Relaxed structures: Pm-3m NiAl(110) on Fm-3m KBr(110)

11 cells of NiAl(110) on 4 of KBr(110), with [1-13] along [1-10]; the film is strained by −2.3% and −2.3% in the plane and +1.4% along its normal. The learned potential PET-MAD placed the film on the substrate, for up to three pairs of terminations. DFT then relaxed up to 6 Å on each side of the interface, with the rest of the substrate held and the rest of the film rigid, and the same atoms of each slab alone.

The interface (66 Al, 32 Br, 32 K and 66 Ni atoms), relaxed in r2SCAN+rVV10:
196
Lattice="9.2563 0 0 0 13.0904 0 0 0 43.2" pbc="T T F"
Br 2.326 6.542 6.8
Br 6.954 6.542 6.8
Br 2.326 13.087 6.8
Br 6.954 13.087 6.8
K 2.308 3.267 6.863
K 6.936 3.267 6.863
K 2.308 9.812 6.863
K 6.936 9.812 6.863
K 0.005 0 9.035
K 4.634 0 9.035
K 0.005 6.546 9.035
K 4.634 6.546 9.035
Br 4.626 3.275 9.071
Br 9.254 3.275 9.071
Br 4.626 9.82 9.071
Br 9.254 9.82 9.071
Br 2.314 0 11.397
Br 6.942 0 11.397
K 2.314 3.273 11.397
K 6.942 3.273 11.397
Br 2.314 6.545 11.397
Br 6.942 6.545 11.397
K 2.314 9.818 11.397
K 6.942 9.818 11.397
K 0 0 13.711
K 4.628 0 13.711
Br 0 3.273 13.711
Br 4.628 3.273 13.711
K 0 6.545 13.711
K 4.628 6.545 13.711
Br 0 9.818 13.711
Br 4.628 9.818 13.711
Br 2.314 0 16.025
Br 6.942 0 16.025
K 2.314 3.273 16.025
K 6.942 3.273 16.025
Br 2.314 6.545 16.025
Br 6.942 6.545 16.025
K 2.314 9.818 16.025
K 6.942 9.818 16.025
K 0 0 18.339
K 4.628 0 18.339
Br 0 3.273 18.339
Br 4.628 3.273 18.339
K 0 6.545 18.339
K 4.628 6.545 18.339
Br 0 9.818 18.339
Br 4.628 9.818 18.339
K 6.884 3.276 20.636
Br 2.31 6.553 20.628
Br 6.947 6.556 20.642
Br 2.311 13.078 20.645
Br 6.943 13.074 20.606
K 2.264 3.26 20.679
K 2.328 9.823 20.687
K 7.021 9.809 20.671
K 4.666 0.056 22.848
Br 4.575 3.31 22.819
K 0.019 6.446 22.873
K 4.612 6.582 22.864
Br 0.064 9.783 22.935
K 9.215 13.064 22.862
Br 9.086 3.181 22.964
Br 4.755 9.877 22.988
Al 5.016 9.965 25.671
Al 8.405 2.832 25.784
Al 5.882 1.633 26.039
Al 1.671 4.027 26.015
Al 6.713 6.398 26.038
Al 2.503 8.768 26.029
Al 7.535 11.167 26.025
Al 3.325 0.444 26.079
Al 4.193 5.209 26.087
Al 9.212 7.584 26.116
Al 0.846 12.353 26.107
Ni 7.985 0.454 26.222
Ni 3.761 2.82 26.235
Ni 6.323 4.017 26.249
Ni 2.078 6.4 26.224
Ni 4.616 7.6 26.245
Ni 7.079 8.782 26.247
Ni 0.395 9.971 26.185
Ni 2.957 11.149 26.246
Ni 5.433 12.336 26.229
Ni 1.227 1.646 26.251
Ni 8.81 5.2 26.254
Ni 0.384 3.414 28.137
Ni 3.784 9.381 28.147
Ni 4.616 1.044 28.192
Al 9.232 1.038 28.182
Al 2.502 2.233 28.18
Ni 7.147 2.234 28.166
Al 5.031 3.421 28.172
Ni 2.919 4.612 28.193
Al 7.553 4.612 28.187
Al 0.822 5.801 28.186
Ni 5.45 5.805 28.205
Al 3.341 6.994 28.182
Ni 7.963 6.99 28.217
Ni 1.247 8.183 28.19
Al 5.865 8.181 28.188
Al 8.39 9.375 28.156
Al 1.658 10.557 28.159
Ni 6.269 10.557 28.158
Ni 8.8 11.747 28.184
Al 4.187 11.755 28.182
Ni 2.084 12.942 28.224
Al 6.71 12.942 28.173
Al 3.347 0.449 30.245
Ni 7.966 0.448 30.223
Ni 1.237 1.63 30.215
Al 5.873 1.641 30.228
Ni 3.767 2.826 30.208
Al 8.395 2.827 30.224
Al 1.654 4.011 30.224
Ni 6.288 4.019 30.215
Al 4.183 5.205 30.236
Ni 8.815 5.208 30.219
Ni 2.084 6.394 30.232
Al 6.708 6.397 30.25
Ni 4.603 7.587 30.218
Al 9.238 7.589 30.237
Al 2.507 8.782 30.223
Ni 7.131 8.774 30.212
Ni 0.396 9.965 30.194
Al 5.025 9.967 30.226
Ni 2.922 11.161 30.21
Al 7.546 11.152 30.223
Al 0.813 12.342 30.239
Ni 5.452 12.348 30.216
Ni 4.606 1.042 32.291
Al 9.233 1.041 32.283
Al 2.502 2.231 32.283
Ni 7.13 2.231 32.291
Ni 0.399 3.422 32.291
Al 5.026 3.421 32.283
Ni 2.923 4.612 32.291
Al 7.55 4.611 32.283
Al 0.819 5.801 32.283
Ni 5.447 5.802 32.291
Al 3.343 6.991 32.283
Ni 7.972 6.992 32.291
Ni 1.24 8.182 32.291
Al 5.868 8.181 32.283
Ni 3.765 9.372 32.291
Al 8.392 9.371 32.283
Al 1.66 10.562 32.283
Ni 6.289 10.562 32.291
Al 4.185 11.752 32.283
Ni 8.813 11.752 32.291
Ni 2.082 12.942 32.291
Al 6.709 12.942 32.283
Al 3.343 0.446 34.337
Ni 7.972 0.446 34.288
Ni 1.24 1.636 34.288
Al 5.868 1.636 34.337
Ni 3.764 2.826 34.288
Al 8.392 2.826 34.337
Al 1.66 4.016 34.337
Ni 6.289 4.016 34.288
Al 4.185 5.206 34.337
Ni 8.813 5.206 34.288
Ni 2.081 6.396 34.288
Al 6.709 6.396 34.337
Ni 4.606 7.586 34.288
Al 9.234 7.586 34.337
Al 2.502 8.776 34.337
Ni 7.13 8.776 34.288
Ni 0.398 9.966 34.288
Al 5.026 9.966 34.337
Ni 2.923 11.156 34.288
Al 7.551 11.156 34.337
Al 0.819 12.346 34.337
Ni 5.447 12.346 34.288
Ni 4.606 1.043 36.286
Ni 7.131 2.233 36.286
Ni 0.399 3.423 36.286
Ni 2.923 4.613 36.286
Ni 5.448 5.803 36.286
Ni 7.972 6.993 36.286
Ni 1.24 8.183 36.286
Ni 3.765 9.373 36.286
Ni 6.289 10.563 36.286
Ni 8.814 11.753 36.286
Ni 2.082 12.943 36.286
Al 9.235 1.044 36.454
Al 2.503 2.234 36.454
Al 5.027 3.424 36.454
Al 7.552 4.614 36.454
Al 0.82 5.804 36.454
Al 3.345 6.994 36.454
Al 5.869 8.184 36.454
Al 8.393 9.374 36.454
Al 1.662 10.564 36.454
Al 4.186 11.754 36.454
Al 6.71 12.944 36.454

The strained slab of Pm-3m NiAl(110) alone (66 Al and 66 Ni atoms), relaxed in r2SCAN+rVV10:
132
Lattice="9.2563 0 0 0 13.0904 0 0 0 24" pbc="T T F"
Al 3.34 0.445 6.731
Al 5.864 1.635 6.731
Al 8.389 2.825 6.731
Al 1.657 4.015 6.731
Al 4.181 5.205 6.731
Al 6.706 6.395 6.731
Al 9.23 7.585 6.731
Al 2.498 8.775 6.731
Al 5.023 9.965 6.731
Al 7.547 11.155 6.731
Al 0.815 12.345 6.731
Ni 7.968 0.445 6.977
Ni 1.236 1.635 6.977
Ni 3.76 2.825 6.977
Ni 6.285 4.015 6.977
Ni 8.809 5.205 6.977
Ni 2.078 6.395 6.977
Ni 4.602 7.585 6.977
Ni 7.126 8.775 6.977
Ni 0.395 9.965 6.977
Ni 2.919 11.155 6.977
Ni 5.443 12.345 6.977
Ni 4.602 1.04 8.912
Al 9.23 1.04 8.91
Al 2.498 2.23 8.91
Ni 7.126 2.23 8.912
Ni 0.395 3.42 8.912
Al 5.023 3.42 8.91
Ni 2.919 4.61 8.912
Al 7.547 4.61 8.91
Al 0.815 5.8 8.91
Ni 5.443 5.8 8.912
Al 3.34 6.99 8.91
Ni 7.968 6.99 8.912
Ni 1.236 8.18 8.912
Al 5.864 8.18 8.91
Ni 3.76 9.37 8.912
Al 8.389 9.37 8.91
Al 1.657 10.56 8.91
Ni 6.285 10.56 8.912
Al 4.181 11.75 8.91
Ni 8.809 11.75 8.912
Ni 2.078 12.94 8.912
Al 6.706 12.94 8.91
Ni 7.968 0.445 10.947
Ni 1.236 1.635 10.947
Ni 3.76 2.825 10.947
Ni 6.285 4.015 10.947
Ni 8.809 5.205 10.947
Ni 2.077 6.395 10.947
Ni 4.602 7.585 10.947
Ni 7.126 8.775 10.947
Ni 0.395 9.965 10.947
Ni 2.919 11.155 10.947
Ni 5.443 12.345 10.947
Al 3.34 0.445 10.964
Al 5.864 1.635 10.964
Al 8.389 2.825 10.964
Al 1.657 4.015 10.964
Al 4.181 5.205 10.964
Al 6.706 6.395 10.964
Al 9.23 7.585 10.964
Al 2.498 8.775 10.964
Al 5.023 9.965 10.964
Al 7.547 11.155 10.964
Al 0.815 12.345 10.964
Ni 4.602 1.04 13.023
Al 9.23 1.04 13.015
Al 2.498 2.23 13.015
Ni 7.127 2.23 13.023
Ni 0.395 3.42 13.023
Al 5.022 3.42 13.015
Ni 2.919 4.61 13.023
Al 7.547 4.61 13.015
Al 0.815 5.8 13.015
Ni 5.444 5.8 13.023
Al 3.339 6.99 13.015
Ni 7.968 6.99 13.023
Ni 1.236 8.18 13.023
Al 5.864 8.18 13.015
Ni 3.761 9.37 13.023
Al 8.388 9.37 13.015
Al 1.656 10.56 13.015
Ni 6.285 10.56 13.023
Al 4.181 11.75 13.015
Ni 8.81 11.751 13.023
Ni 2.078 12.941 13.023
Al 6.705 12.94 13.015
Ni 7.968 0.445 15.02
Ni 1.236 1.635 15.02
Ni 3.76 2.825 15.02
Ni 6.285 4.015 15.02
Ni 8.809 5.205 15.02
Ni 2.077 6.395 15.02
Ni 4.602 7.585 15.02
Ni 7.126 8.775 15.02
Ni 0.394 9.965 15.02
Ni 2.919 11.155 15.02
Ni 5.443 12.345 15.02
Al 3.339 0.445 15.069
Al 5.864 1.635 15.069
Al 8.388 2.825 15.069
Al 1.656 4.015 15.069
Al 4.181 5.205 15.069
Al 6.705 6.395 15.069
Al 9.23 7.585 15.069
Al 2.498 8.775 15.069
Al 5.022 9.965 15.069
Al 7.547 11.155 15.069
Al 0.815 12.345 15.069
Ni 4.602 1.042 17.018
Ni 7.127 2.231 17.018
Ni 0.395 3.421 17.018
Ni 2.92 4.612 17.018
Ni 5.444 5.802 17.018
Ni 7.968 6.992 17.018
Ni 1.236 8.182 17.018
Ni 3.761 9.372 17.018
Ni 6.285 10.562 17.018
Ni 8.81 11.752 17.018
Ni 2.078 12.942 17.018
Al 9.231 1.042 17.186
Al 2.499 2.232 17.186
Al 5.024 3.422 17.186
Al 7.548 4.612 17.186
Al 0.816 5.803 17.186
Al 3.341 6.993 17.186
Al 5.865 8.183 17.186
Al 8.389 9.373 17.186
Al 1.658 10.563 17.186
Al 4.182 11.753 17.186
Al 6.707 12.943 17.186
